Relaxed point defects in GaAl7N8 (Cm)

Each is one defect in a periodic cell, named by the atoms that it adds and removes. Nearby atoms may have rearranged, and its site needn't be the most stable one. Unless it was free, the lattice is the bulk crystal's, which may come from another functional.

One interstitial N atom (Al28Ga4N33, charge -1), loosely relaxed in r2SCAN:
65
Lattice="-5.009 -6.2308 -5.3956 5.009 -6.2308 5.3956 -5.0095 -6.2308 5.397" pbc="T T T"
Al -4.993 -7.775 -2.729
N -4.362 -9.327 -1.873
Al -2.47 -9.341 -1.853
Al -2.515 -6.179 -1.917
N -4.418 -6.21 -1.844
Al -2.452 -3.096 -1.806
N -1.958 -6.139 -0.176
N -1.931 -12.442 0.003
N -6.95 -9.308 -0.022
Ga -5.01 -9.349 -0.042
N -1.897 -9.33 -0.046
Ga -0.019 -6.25 -0.007
N -1.889 -3.091 0.003
Al 0.002 -3.117 0.005
N -6.904 -12.366 0.054
Al -2.545 -7.712 0.663
N -4.372 -10.915 0.905
Al -2.487 -10.874 0.894
Al -7.516 -10.843 0.89
N 0.605 -10.847 0.898
N -4.407 -7.752 0.872
N 0.677 -7.823 0.899
Al -2.477 -4.673 0.904
N 0.606 -4.656 0.916
N 0.633 -1.58 0.889
N -1.732 -7.166 2.137
N -6.903 -13.996 2.66
Al -5.008 -13.999 2.672
N -1.885 -13.991 2.681
N -6.89 -10.855 2.652
Al -5.008 -10.906 2.673
N -1.894 -10.904 2.697
Al 0.009 -10.865 2.681
Al -4.954 -7.778 2.686
Al -0.012 -7.744 2.704
Al -0.015 -4.669 2.693
N -1.896 -4.548 2.713
N -4.371 -12.453 3.535
N 0.687 -9.346 3.532
N -1.747 -7.946 3.458
N -4.343 -6.22 3.54
N -4.42 -15.549 3.578
Al -2.515 -15.518 3.585
Al -2.482 -12.464 3.582
N -4.43 -9.368 3.595
Al -2.43 -6.19 3.589
N 0.64 -6.187 3.603
Al 2.52 -6.223 3.604
Al -2.557 -9.492 3.739
Al -4.994 -15.544 5.384
N -1.889 -12.453 5.385
Al 0.013 -12.434 5.365
Ga -0.002 -9.341 5.351
Ga -4.988 -6.217 5.368
Al -0.002 -6.212 5.377
N -1.95 -9.43 5.515
Al -2.475 -7.767 6.239
Al -2.468 -14.002 6.301
N 0.637 -10.932 6.302
Al 2.512 -7.773 6.287
N 0.615 -7.746 6.29
Al -2.507 -10.955 6.357
N -1.852 -13.994 8.095
N -1.862 -10.921 8.116
Al 0.038 -10.898 8.081

One interstitial N atom (Al28Ga4N33, charge -3), loosely relaxed in r2SCAN:
65
Lattice="-5.009 -6.2308 -5.3956 5.009 -6.2308 5.3956 -5.0095 -6.2308 5.397" pbc="T T T"
Al -5.024 -7.828 -2.748
N -4.379 -9.393 -1.889
N -4.4 -6.243 -1.902
Al -2.474 -9.339 -1.809
Al -2.521 -6.219 -1.823
Al -4.838 -6.233 -0.057
Al -0.226 -2.954 -0.104
N -2.144 -2.893 -0.129
N -1.954 -9.353 -0.004
Al -0.058 -9.388 -0.027
N -7.012 -9.255 0.035
Ga -5.071 -9.328 -0.031
N -2.061 -6.291 -0.046
N -6.992 -12.45 0.066
Al -5.107 -12.448 0.086
Ga 0.057 -6.149 0.142
N -0.377 -4.429 0.802
Al -2.575 -10.882 0.869
N 0.569 -10.892 0.888
Al -7.556 -10.847 0.899
N 0.471 -7.952 0.915
N -4.382 -7.78 0.904
Al -2.503 -7.797 0.902
Al -2.261 -4.592 0.875
N 0.566 -1.561 0.868
N -4.463 -10.911 0.955
N -1.913 -14.006 2.642
Al 0.062 -4.79 2.553
N -6.923 -13.998 2.697
N -6.94 -10.872 2.703
Al -5.039 -10.878 2.746
N -1.941 -10.883 2.66
Al -0.042 -10.913 2.659
Al -5.041 -7.762 2.651
N -1.956 -7.799 2.722
Al -0.063 -7.785 2.703
Al -5.025 -13.989 2.771
N -2 -4.664 2.815
Al 2.346 -6.139 3.354
N 0.539 -9.366 3.523
Al 2.425 -9.273 3.514
N -4.382 -15.519 3.624
Al -2.503 -15.542 3.622
Al -2.458 -12.45 3.578
N -4.371 -12.425 3.616
N -4.451 -9.303 3.579
Al -2.552 -9.349 3.611
N -4.38 -6.253 3.552
Al -2.497 -6.227 3.632
N 0.427 -6.306 3.757
N -1.677 -12.468 5.251
N 2.968 -6.157 5.313
Ga 4.916 -6.21 5.338
N -1.975 -9.367 5.414
Ga 0.044 -9.33 5.404
Al -2.652 -13.742 6.349
N 0.7 -10.912 6.291
Al -2.552 -7.799 6.308
Al 2.401 -7.68 6.253
Al -2.181 -11 6.367
N 0.528 -7.719 6.39
N -3.518 -11.992 6.988
N -1.896 -13.999 8.07
Al 0.179 -10.868 8.102
N -1.653 -10.79 8.191

One interstitial N atom (Al28Ga4N33, charge +2, atomic moments summing to 0.7 μB), loosely relaxed in r2SCAN:
65
Lattice="-5.009 -6.2308 -5.3956 5.009 -6.2308 5.3956 -5.0095 -6.2308 5.397" pbc="T T T"
Al -4.997 -7.779 -2.71
N -4.347 -9.321 -1.852
Al -2.508 -6.219 -1.87
Al -2.437 -9.293 -1.776
N -4.404 -6.216 -1.824
N -1.934 -6.229 -0.065
N -1.875 -3.056 -0.072
Al -4.977 -12.438 0.001
N -1.942 -12.439 0.012
Ga -0.014 -12.432 0.033
N -6.951 -9.302 0.03
Ga -4.989 -9.327 -0.015
N -1.898 -9.315 0.019
Al -0.016 -9.319 0.032
Al -4.989 -6.226 -0.029
N -6.889 -12.476 0.07
Al -2.569 -4.627 0.536
N 0.719 -4.615 0.823
Al -7.503 -10.886 0.911
N -4.389 -10.909 0.903
Al -2.499 -10.873 0.9
N 0.63 -10.847 0.909
Al -2.496 -7.76 0.902
N 0.626 -7.782 0.91
N -4.378 -7.731 0.897
N 0.625 -1.574 0.909
N -1.528 -4.749 2.208
Al 0.502 -4.668 2.636
N -6.894 -13.999 2.696
Al -5.017 -13.965 2.668
N -1.895 -14.016 2.698
N -6.893 -10.882 2.689
Al -4.992 -10.877 2.681
N -1.872 -10.877 2.68
Al 0.022 -10.878 2.688
Al -4.997 -7.781 2.66
N -1.889 -7.758 2.707
Al 0.018 -7.754 2.688
N -2.201 -4.643 3.207
N -4.362 -12.436 3.528
N 0.643 -9.314 3.533
Al 2.534 -9.301 3.525
N -4.487 -15.527 3.6
Al -2.469 -12.41 3.563
Al -2.493 -9.351 3.562
N -4.391 -9.316 3.563
N -4.412 -6.21 3.557
N 0.647 -6.221 3.596
Al 2.56 -6.243 3.614
Al -2.665 -15.304 3.758
Al -2.595 -6.461 3.8
N -1.87 -12.451 5.361
Ga -4.978 -12.441 5.356
Al -4.969 -9.313 5.356
N -1.923 -9.313 5.361
Ga 0.01 -9.292 5.362
Al -2.409 -10.886 6.224
Al -2.49 -13.955 6.317
N 0.633 -10.906 6.302
Al -2.492 -7.805 6.332
Al 2.515 -7.773 6.29
N 0.634 -7.737 6.303
N -1.868 -13.982 8.076
N -1.939 -10.885 8.081
Al -0.013 -10.875 8.083

One interstitial N atom (Al28Ga4N33, charge -2, atomic moments summing to 0.7 μB), loosely relaxed in r2SCAN:
65
Lattice="-5.009 -6.2308 -5.3956 5.009 -6.2308 5.3956 -5.0095 -6.2308 5.397" pbc="T T T"
Al -5.024 -7.815 -2.735
N -4.388 -9.375 -1.872
N -4.406 -6.237 -1.88
Al -2.481 -9.345 -1.813
Al -2.523 -6.222 -1.823
N -2.087 -2.933 -0.106
Al -0.171 -2.926 -0.117
N -1.947 -9.356 -0.004
Al -0.05 -9.385 -0.019
N -7.004 -9.282 0.025
Ga -5.059 -9.333 -0.023
N -2.038 -6.298 -0.041
Al -4.872 -6.233 -0.048
N -6.976 -12.454 0.058
Al -5.088 -12.456 0.078
Ga 0.009 -6.2 0.084
N -0.336 -4.42 0.789
Al -7.551 -10.865 0.903
Al -2.564 -10.887 0.88
N 0.576 -10.887 0.898
N 0.514 -7.935 0.911
N -4.392 -7.773 0.904
Al -2.514 -7.805 0.903
Al -2.292 -4.624 0.883
N 0.579 -1.549 0.881
N -4.454 -10.916 0.951
N 1.337 -5.566 1.515
Al -5.05 -7.747 2.648
Al 0.001 -4.742 2.622
N -6.923 -14.004 2.698
N -1.914 -14.008 2.658
N -6.935 -10.872 2.705
Al -5.034 -10.877 2.738
N -1.934 -10.884 2.672
Al -0.035 -10.908 2.669
N -1.938 -7.794 2.709
Al -0.045 -7.781 2.702
Al -5.025 -13.997 2.756
N -1.983 -4.671 2.805
Al 2.357 -6.136 3.431
N 0.557 -9.359 3.53
Al 2.437 -9.279 3.524
N -4.394 -15.532 3.619
Al -2.511 -15.549 3.613
N -4.379 -12.431 3.602
Al -2.467 -12.448 3.584
N -4.448 -9.292 3.564
Al -2.542 -9.34 3.597
N -4.381 -6.251 3.556
Al -2.498 -6.238 3.631
N 0.457 -6.295 3.743
N -1.723 -12.479 5.288
N 2.98 -6.175 5.332
Ga 4.929 -6.202 5.35
N -1.969 -9.356 5.401
Ga 0.038 -9.332 5.399
Al -2.611 -13.853 6.295
Al -2.209 -10.97 6.345
N 0.694 -10.918 6.294
Al -2.541 -7.795 6.308
Al 2.418 -7.703 6.271
N 0.544 -7.733 6.38
N -1.933 -13.966 8.056
Al 0.15 -10.88 8.102
N -1.692 -10.827 8.174

One interstitial Ga atom (Al28Ga5N32, charge +3), loosely relaxed in r2SCAN:
65
Lattice="-5.009 -6.2308 -5.3956 5.009 -6.2308 5.3956 -5.0095 -6.2308 5.397" pbc="T T T"
Al -4.969 -7.817 -2.708
Ga -7.282 -9.583 -1.931
N -4.405 -9.388 -1.851
Al -2.499 -9.375 -1.836
Al -2.523 -6.262 -1.846
N -4.434 -6.248 -1.814
Al -2.428 -3.164 -1.765
N -1.923 -12.482 0.027
Al -0.081 -9.477 0.047
Ga -4.965 -9.376 0.001
N -1.926 -9.372 -0.034
N -6.976 -9.311 -0.009
Al -4.964 -6.268 -0.005
N -1.975 -6.274 -0.049
Ga -0.088 -6.149 0.035
N -1.871 -3.158 0.034
N 0.726 -7.85 0.792
N -4.388 -10.978 0.914
Al -7.478 -10.948 0.895
Al -2.504 -10.921 0.87
N 0.66 -10.918 0.902
N -4.399 -7.787 0.931
Al -2.503 -7.824 0.887
Al -2.513 -4.718 0.851
N 0.67 -4.661 0.897
N 0.623 -1.617 0.913
Al -5.094 -14.038 2.553
N -1.809 -10.821 2.618
N -1.833 -7.829 2.649
N -1.787 -4.856 2.585
N -6.935 -14.045 2.662
N -1.916 -14.021 2.749
N -6.857 -10.949 2.696
Al -4.96 -10.945 2.698
Al 0.087 -10.897 2.67
Al -4.916 -7.816 2.744
Al 0.066 -7.821 2.666
Al 0.107 -4.743 2.666
Al -2.256 -12.305 3.483
N 0.699 -9.361 3.518
N -4.373 -15.514 3.628
N -4.271 -12.585 3.586
N -4.362 -9.4 3.597
Al -2.465 -9.342 3.568
Al -2.44 -6.312 3.576
N 0.664 -6.28 3.56
N -4.325 -6.232 3.558
Al 2.553 -6.246 3.632
Al -3.433 -14.067 4.47
N -1.925 -12.563 5.349
Ga 0.023 -9.372 5.34
Al -4.973 -9.367 5.395
N -1.92 -9.382 5.361
Ga -4.985 -6.271 5.387
N -1.866 -6.253 5.367
Al 0.035 -6.263 5.35
N 0.613 -10.955 6.306
Al -2.463 -10.928 6.279
Al -2.5 -7.816 6.252
N 0.633 -7.789 6.267
Al 2.516 -7.819 6.284
Al -2.279 -14.04 6.508
N -1.862 -10.933 8.086
Al 0.031 -10.933 8.088
N -1.794 -14.043 8.221

One interstitial Ga atom (Al28Ga5N32, charge +1), loosely relaxed in r2SCAN:
65
Lattice="-5.009 -6.2308 -5.3956 5.009 -6.2308 5.3956 -5.0095 -6.2308 5.397" pbc="T T T"
Al -5.003 -7.827 -2.717
N -4.391 -9.346 -1.814
Al -2.506 -9.34 -1.75
N -4.428 -6.245 -1.804
Al -2.555 -6.242 -1.795
Ga -1.144 -4.155 -0.553
N -6.902 -12.424 0.031
Al -5.018 -12.429 0.024
Al 0.009 -9.358 0.03
N -6.955 -9.349 0.022
Ga -5.007 -9.345 0.015
N -1.896 -9.325 0.043
Al -5.038 -6.289 -0.02
N -1.978 -6.126 0.029
Ga -0.001 -0.065 0.022
Al -7.514 -10.89 0.917
N -4.385 -10.927 0.924
Al -2.497 -10.912 0.901
N 0.619 -10.901 0.917
Al -2.504 -7.766 0.916
N 0.637 -7.842 0.934
N -4.387 -7.749 0.912
N 0.707 -1.604 0.942
N 0.874 -4.755 1.071
Al -2.807 -4.725 1.092
N -1.894 -14.047 2.684
N -1.881 -10.957 2.671
Al -0.027 -10.958 2.662
Al -4.891 -10.862 2.715
Al -4.964 -7.784 2.707
N -1.867 -7.69 2.669
Al -0.028 -7.709 2.672
N -1.909 -4.656 2.72
Al 0.032 -4.674 2.722
N -6.9 -14.006 2.778
Al -5.016 -14.009 2.768
N -6.934 -10.846 2.769
N -4.147 -9.277 3.448
Al -2.29 -9.32 3.477
N 0.39 -9.333 3.489
Al 2.236 -9.241 3.485
N -4.402 -15.571 3.631
Al -2.502 -15.565 3.622
N -4.354 -12.463 3.575
Al -2.468 -12.484 3.587
N -4.373 -6.239 3.595
Al -2.488 -6.215 3.639
N 0.595 -6.236 3.641
Al 2.49 -6.232 3.64
Ga -4.874 -12.461 5.442
N -1.889 -12.52 5.376
Al -4.127 -9.415 5.365
N 2.386 -9.385 5.4
N -2.058 -9.347 5.409
Ga 0.064 -9.333 5.42
N 3.051 -6.274 5.43
Al -2.484 -14.027 6.304
Al 2.395 -7.776 6.341
Al -2.273 -10.999 6.405
N 0.36 -10.999 6.399
Al -2.398 -7.718 6.373
N 0.487 -7.709 6.376
N -1.903 -14.011 8.116
N -1.878 -10.904 8.23
Al -0.037 -10.913 8.228

One interstitial Ga atom (Al28Ga5N32, charge +2, atomic moments summing to 0.8 μB), loosely relaxed in r2SCAN:
65
Lattice="-5.009 -6.2308 -5.3956 5.009 -6.2308 5.3956 -5.0095 -6.2308 5.397" pbc="T T T"
Al -5.012 -7.813 -2.697
N -4.39 -9.342 -1.823
Al -2.505 -9.341 -1.76
Al -2.57 -6.258 -1.792
N -4.441 -6.238 -1.785
Ga -1.048 -4.289 -0.62
N -6.887 -12.414 0.034
Al -5 -12.439 0.002
Al 0.008 -9.365 0.028
N -6.95 -9.346 0.026
Ga -5.005 -9.338 0.005
N -1.895 -9.323 0.032
N -1.962 -6.128 0.025
N -2.369 -3.159 0.003
Ga -0.006 -0.026 0.024
Al -7.51 -10.882 0.921
N -4.371 -10.929 0.9
Al -2.486 -10.906 0.889
N 0.623 -10.887 0.939
Al -2.507 -7.768 0.914
N -4.392 -7.748 0.93
N 0.638 -7.858 0.954
N 0.737 -4.691 0.993
N 0.709 -1.543 0.97
Al -2.761 -4.692 1.079
Al -5.002 -14.036 2.744
N -1.896 -14.048 2.693
Al -4.887 -10.915 2.657
N -1.899 -10.939 2.68
Al -0.028 -10.941 2.684
Al -4.999 -7.772 2.717
N -1.895 -7.722 2.684
Al -0.037 -7.733 2.693
N -1.919 -4.663 2.731
Al -0.003 -4.662 2.726
N -6.888 -14.005 2.774
N -6.911 -10.86 2.788
N -4.275 -9.314 3.535
Al -2.359 -9.333 3.483
N 0.434 -9.335 3.536
Al 2.279 -9.24 3.525
N -4.409 -15.583 3.631
Al -2.508 -15.571 3.628
N -4.346 -12.488 3.556
Al -2.461 -12.488 3.586
N -4.385 -6.236 3.595
Al -2.498 -6.215 3.643
N 0.587 -6.229 3.611
Al 2.483 -6.231 3.633
Ga -4.865 -12.543 5.422
N -1.911 -12.505 5.392
Al -0.034 -12.502 5.396
Al -4.086 -9.309 5.422
N -2.096 -9.335 5.415
Ga -0.02 -9.335 5.42
N 3.052 -6.262 5.422
Al -2.48 -14.037 6.317
Al 2.444 -7.784 6.332
N 0.528 -7.743 6.343
Al -2.354 -10.999 6.39
N 0.407 -10.964 6.376
Al -2.395 -7.676 6.391
N -1.91 -14.009 8.118
N -1.904 -10.907 8.189
Al -0.042 -10.912 8.2

One interstitial Al atom (Al29Ga4N32, charge +3), loosely relaxed in r2SCAN:
65
Lattice="-5.009 -6.2308 -5.3956 5.009 -6.2308 5.3956 -5.0095 -6.2308 5.397" pbc="T T T"
Al -5.103 -7.713 -2.643
N -4.31 -9.358 -1.926
N -4.405 -6.235 -1.792
Al -2.519 -6.236 -1.8
Al -2.307 -9.359 -1.56
N -6.857 -12.355 -0.059
Al -0.099 -3.127 -0.103
Ga -0.005 -12.463 0.01
Al -4.955 -12.433 -0.007
N -6.947 -9.359 -0.026
Ga -5 -9.357 0.008
Al -4.956 -6.286 -0.007
Ga -0.004 -6.252 0.008
N -1.95 -6.244 0.013
N -1.951 -3.128 -0.007
Al 0.059 -9.359 0.071
N -1.836 -9.358 0.156
Al -7.501 -10.881 0.913
N -4.367 -10.928 0.917
N -4.367 -7.788 0.918
Al -2.546 -4.682 0.892
Al -2.484 -10.928 0.976
N 0.631 -10.91 0.952
Al -2.484 -7.789 0.978
N 0.63 -7.807 0.951
N 0.686 -4.581 0.967
N 0.687 -1.676 0.969
Al 1.602 -3.131 1.794
N -6.97 -14.102 2.671
Al -5.008 -14.04 2.714
N -1.942 -14.047 2.678
N -6.908 -10.927 2.699
Al -5.014 -10.919 2.688
Al -0.005 -10.91 2.728
Al -5.016 -7.802 2.688
Al -0.005 -7.809 2.727
N -1.942 -4.673 2.68
N -1.905 -10.922 2.766
N -1.905 -7.795 2.767
Al -0.093 -4.773 2.751
N -4.463 -15.591 3.628
Al -2.546 -15.59 3.591
N -4.415 -12.475 3.571
Al -2.522 -12.498 3.576
N -4.434 -9.36 3.58
Al -2.542 -9.36 3.615
N 0.597 -9.359 3.581
Al 2.492 -9.36 3.578
N 0.601 -6.252 3.602
Al 2.488 -6.251 3.595
N -4.417 -6.245 3.573
Al -2.524 -6.22 3.579
N -1.849 -12.595 5.336
Ga -0.002 -9.356 5.408
N 3.06 -6.242 5.406
N -2.031 -9.359 5.507
Al -2.315 -11.119 6.197
Al -2.318 -7.599 6.199
Al -2.493 -14.067 6.308
N 0.558 -10.961 6.322
N 0.561 -7.756 6.323
Al 2.465 -7.804 6.286
N -1.901 -14.021 8.095
Al 0.001 -10.912 8.11
N -1.96 -10.846 8.065

One interstitial Al atom (Al29Ga4N32, charge +2, atomic moments summing to 0.6 μB), loosely relaxed in r2SCAN:
65
Lattice="-5.009 -6.2308 -5.3956 5.009 -6.2308 5.3956 -5.0095 -6.2308 5.397" pbc="T T T"
Al -5.104 -7.71 -2.658
N -4.305 -9.359 -1.925
N -4.41 -6.236 -1.793
Al -2.523 -6.239 -1.805
Al -2.515 -3.129 -1.825
Al -2.298 -9.359 -1.558
N -6.853 -12.353 -0.058
Al -0.091 -3.127 -0.094
Ga -0.017 -12.466 0.028
Al -4.948 -12.43 -0.005
N -6.949 -9.359 -0.031
Ga -4.999 -9.359 -0.001
Al -4.948 -6.288 -0.005
N -1.977 -6.249 0.002
Ga -0.017 -6.249 0.027
N -1.949 -3.128 -0.01
N -1.832 -9.358 0.161
Al -7.504 -10.873 0.913
N -4.37 -10.927 0.927
N -4.37 -7.79 0.928
Al -2.546 -4.687 0.888
Al -2.489 -10.93 0.977
N 0.635 -10.9 0.954
Al -2.489 -7.787 0.977
N 0.634 -7.817 0.953
N 0.697 -4.569 0.969
N 0.698 -1.686 0.969
Al 1.607 -3.129 1.805
N -6.959 -14.097 2.672
Al -5.004 -14.034 2.715
N -1.948 -14.048 2.677
N -6.906 -10.93 2.698
Al -5.014 -10.922 2.695
Al -0.007 -10.912 2.721
Al -5.015 -7.797 2.695
Al -0.007 -7.808 2.72
Al -0.096 -4.777 2.738
N -1.949 -4.67 2.677
N -1.908 -10.921 2.766
N -1.909 -7.797 2.767
N -4.467 -15.591 3.626
Al -2.548 -15.59 3.592
N -4.415 -12.476 3.579
Al -2.525 -12.499 3.578
N -4.435 -9.359 3.584
Al -2.541 -9.359 3.619
N 0.603 -9.359 3.575
N 0.599 -6.252 3.602
N -4.416 -6.243 3.578
Al -2.525 -6.219 3.579
Al 2.485 -6.249 3.59
N -1.845 -12.597 5.337
Ga -0.001 -9.357 5.399
N 3.032 -6.237 5.397
Al -4.94 -15.59 5.471
N -2.021 -9.359 5.498
Al -2.313 -11.115 6.196
Al -2.315 -7.604 6.197
Al -2.496 -14.076 6.308
N 0.56 -10.96 6.323
N 0.561 -7.757 6.324
Al 2.464 -7.8 6.284
N -1.898 -14.019 8.092
N -1.952 -10.852 8.067
Al 0.003 -10.917 8.11

N in place of one Ga atom (Al28Ga3N33, charge +2), loosely relaxed in r2SCAN:
64
Lattice="-5.009 -6.2308 -5.3956 5.009 -6.2308 5.3956 -5.0095 -6.2308 5.397" pbc="T T T"
Al -5.037 -7.727 -2.684
N -4.401 -9.305 -1.878
Al -7.516 -9.354 -1.797
Al -2.505 -9.329 -1.818
N -4.411 -6.24 -1.765
Al -2.504 -6.24 -1.797
Al -2.506 -3.15 -1.818
N -6.983 -9.382 0.014
Ga -5.002 -9.348 0.006
N -1.907 -9.336 -0.01
N -1.956 -6.242 0.003
Ga -0.007 -6.237 0.001
N -1.911 -3.145 -0.009
N -0.009 -0.013 0.002
N 0.499 -11.201 0.735
N 0.498 -1.278 0.734
Al -7.493 -10.972 0.871
N -4.315 -10.959 0.89
Al -2.419 -10.877 0.917
N 0.602 -7.882 0.924
Al -2.505 -7.785 0.925
Al -2.504 -4.698 0.924
N 0.602 -4.593 0.925
N -4.406 -7.747 0.991
N -6.925 -14.013 2.663
Al -4.996 -14.012 2.67
N -1.896 -14.026 2.71
Al -0.027 -10.984 2.708
N -6.925 -10.928 2.663
Al -4.997 -10.931 2.672
N -1.896 -10.917 2.711
N -1.918 -7.78 2.73
Al 0.006 -7.806 2.709
N -1.918 -4.701 2.729
Al 0.007 -4.674 2.71
Al -5.037 -7.835 2.766
N 0.607 -9.406 3.515
N -4.41 -15.563 3.587
N -4.398 -12.472 3.557
Al -2.511 -12.472 3.613
N -4.412 -9.378 3.587
Al -2.509 -9.358 3.596
N 0.667 -6.241 3.6
Al 2.575 -6.239 3.557
Al -2.47 -6.24 3.662
N -4.5 -6.238 3.927
Al -5.037 -15.597 5.339
Al -5.04 -9.341 5.339
N -1.922 -12.47 5.415
Al -0.012 -12.472 5.435
Ga 0.005 -9.363 5.399
N -1.976 -9.327 5.408
N -1.831 -6.239 5.398
Al 0.055 -6.24 5.381
N 3.437 -6.239 5.398
Al -2.51 -14.04 6.308
Al -2.51 -10.901 6.307
N 0.695 -7.753 6.284
Al 2.591 -7.832 6.312
Al -2.484 -7.737 6.266
N 0.603 -10.963 6.383
N -1.898 -14.042 8.108
N -1.898 -10.898 8.106
Al -0.028 -10.874 8.158

N in place of one Ga atom (Al28Ga3N33, charge -2), loosely relaxed in r2SCAN:
64
Lattice="-5.009 -6.2308 -5.3956 5.009 -6.2308 5.3956 -5.0095 -6.2308 5.397" pbc="T T T"
Al -4.978 -7.705 -2.8
N -4.383 -9.293 -1.894
Al -2.488 -9.353 -1.792
N -4.417 -6.218 -1.771
Al -2.518 -6.225 -1.795
Al -2.502 -3.121 -1.79
N -6.753 -12.434 0.027
Al -4.708 -12.443 0.006
N -2.572 -12.444 0.004
Al 0.028 -9.377 0.048
N -6.956 -9.317 -0.019
Ga -5.022 -9.298 -0.008
N -1.904 -9.328 0.008
Al -5.009 -6.241 0.038
N -1.958 -6.23 0.01
N -1.911 -3.125 0.017
Al -7.522 -10.915 0.898
Al -2.518 -10.887 0.908
Al -2.511 -7.79 0.932
N 0.612 -7.782 0.91
Al -2.506 -4.676 0.926
N 0.604 -4.578 0.889
N -4.431 -10.823 0.953
N 0.687 -10.748 1.002
N -4.404 -7.74 0.979
Al -5.024 -14.052 2.731
N -6.927 -14.019 2.712
N -1.87 -14.014 2.671
N -6.9 -10.913 2.732
Al -5.016 -10.923 2.69
N -1.87 -10.914 2.698
Al 0.036 -10.891 2.665
N -1.88 -7.817 2.712
Al 0.008 -7.8 2.691
N -1.912 -4.667 2.713
Al -0.011 -4.637 2.665
Al -5 -7.832 2.838
N -4.376 -12.484 3.548
N 0.542 -6.209 3.483
N -4.411 -15.588 3.629
Al -2.506 -15.563 3.592
Al -2.474 -12.461 3.581
N -4.357 -9.435 3.566
Al -2.484 -9.38 3.591
N 0.62 -9.337 3.615
Al 2.457 -6.244 3.6
N -4.283 -6.339 3.734
Al -2.384 -6.25 3.673
N -5.058 -7.086 4.93
Al -5.004 -9.242 5.306
N -1.911 -12.453 5.404
Ga -5.007 -12.43 5.394
N -1.94 -9.36 5.4
Ga -0.003 -9.389 5.447
N -4.29 -7.722 6.159
Al -2.508 -14.019 6.308
Al -2.509 -10.894 6.318
Al 2.471 -7.784 6.284
Al -2.399 -7.733 6.261
N 0.613 -10.987 6.407
N 0.567 -7.845 6.385
N -1.901 -14.024 8.102
N -1.876 -10.928 8.122
Al 0.031 -10.977 8.239

N in place of one Ga atom (Al28Ga3N33, charge -4), loosely relaxed in r2SCAN:
64
Lattice="-5.009 -6.2308 -5.3956 5.009 -6.2308 5.3956 -5.0095 -6.2308 5.397" pbc="T T T"
Al -5.056 -7.744 -2.806
N -4.406 -9.336 -1.832
Al -2.503 -9.321 -1.821
N -4.423 -6.228 -1.808
Al -2.518 -6.242 -1.821
Al -2.513 -3.128 -1.827
N -1.979 -3.215 -0.053
N -6.74 -12.419 -0.033
Al -4.649 -12.444 -0.01
N -6.973 -9.34 0.002
Ga -5.042 -9.334 -0.013
N -1.908 -9.33 -0.007
N -1.98 -6.248 -0.003
Ga -0.025 -6.199 -0.008
Al -0.041 -2.967 0.015
N -0.352 -1.195 0.688
Al -7.535 -10.941 0.879
Al -2.513 -10.884 0.898
N -4.417 -7.756 0.897
Al -2.53 -7.797 0.906
N 0.602 -7.79 0.874
Al -2.538 -4.688 0.903
N 0.586 -4.609 0.875
N -4.419 -10.824 0.988
N 0.683 -10.74 0.98
N 0.999 -1.832 1.094
Al 0.016 -10.91 2.632
N -6.818 -14.005 2.743
Al -4.937 -14.022 2.713
N -6.906 -10.922 2.704
Al -5.023 -10.866 2.722
N -1.899 -10.894 2.702
N -1.891 -7.806 2.68
Al -0.007 -7.791 2.656
Al -4.984 -7.73 2.738
N -1.893 -4.642 2.68
Al -0.009 -4.641 2.66
N -1.973 -14.027 2.818
N -4.295 -6.211 3.391
N 0.617 -9.328 3.536
N 0.564 -6.22 3.452
N -4.421 -15.591 3.604
Al -2.534 -15.59 3.611
N -4.384 -12.426 3.563
Al -2.499 -12.445 3.606
N -4.411 -9.317 3.612
Al -2.507 -9.333 3.601
Al -2.496 -6.22 3.615
Al 2.481 -6.213 3.554
N 2.46 -6.179 5.346
Al -4.993 -15.624 5.405
Al -0.006 -12.457 5.388
N -1.919 -12.438 5.413
N -1.868 -9.357 5.36
Ga 0.069 -9.34 5.384
Al -2.517 -14.019 6.291
N 0.595 -10.943 6.296
Al -2.523 -10.849 6.284
Al -2.272 -7.732 6.27
Al 2.777 -7.75 6.274
N 0.637 -7.818 6.36
N -1.896 -14.017 8.08
N -1.904 -10.879 8.07
Al 0.018 -10.937 8.112

N in place of one Ga atom (Al28Ga3N33, charge -6), loosely relaxed in r2SCAN:
64
Lattice="-5.009 -6.2308 -5.3956 5.009 -6.2308 5.3956 -5.0095 -6.2308 5.397" pbc="T T T"
Al -4.917 -7.839 -2.715
N -4.307 -9.395 -1.806
N -4.391 -6.254 -1.766
Al -2.493 -6.267 -1.764
Al -2.469 -3.109 -1.773
Al -2.351 -9.524 -1.687
Al -7.478 -9.375 -1.746
N -1.215 -10.98 -0.864
Al -0.12 -9.606 -0.03
N -6.881 -9.353 0.025
Ga -4.934 -9.359 0.009
Ga -0.013 -6.301 -0.008
N -1.962 -6.179 0.036
N -1.891 -3.162 0.028
N -6.769 -12.484 0.058
N -1.997 -9.066 0.188
Al -2.324 -10.951 0.699
N 0.564 -4.679 0.823
Al -7.447 -10.937 0.937
N 0.642 -7.843 0.896
N -4.455 -7.74 0.922
N -4.353 -10.881 0.962
Al -2.573 -7.642 1.036
Al -2.526 -4.672 0.971
N 0.701 -1.738 0.997
N 0.815 -10.706 1.097
N -1.833 -14.088 2.724
Al -4.961 -10.914 2.692
N -1.835 -10.931 2.65
Al 0.078 -10.911 2.686
Al -4.974 -7.752 2.731
N -1.81 -7.774 2.748
Al 0.072 -7.794 2.682
Al 0.093 -4.68 2.667
N -1.813 -4.648 2.723
N -6.896 -14.056 2.772
Al -5.027 -14.089 2.765
N -6.839 -10.931 2.779
N -4.169 -6.277 3.317
N -4.353 -12.49 3.535
Al -2.448 -12.499 3.505
Al -2.473 -9.349 3.498
N 0.622 -6.226 3.515
N -4.319 -15.56 3.619
N -4.385 -9.358 3.578
N 0.653 -9.339 3.62
Al -2.415 -6.228 3.671
Al 2.658 -6.085 3.713
N -1.911 -12.503 5.304
N -1.976 -9.36 5.284
Al -0.012 -12.453 5.424
Ga -0.054 -9.429 5.428
Al -4.984 -9.305 5.4
Al 0.376 -6.302 5.435
N 2.337 -6.46 5.507
Al -2.578 -10.922 6.11
Al -2.491 -14.039 6.314
N 0.609 -10.961 6.337
Al -2.491 -7.802 6.306
N 0.502 -7.95 6.431
Al 2.425 -7.943 6.387
N -1.992 -10.912 7.756
N -1.864 -14.008 8.131
Al -0.124 -10.988 8.348
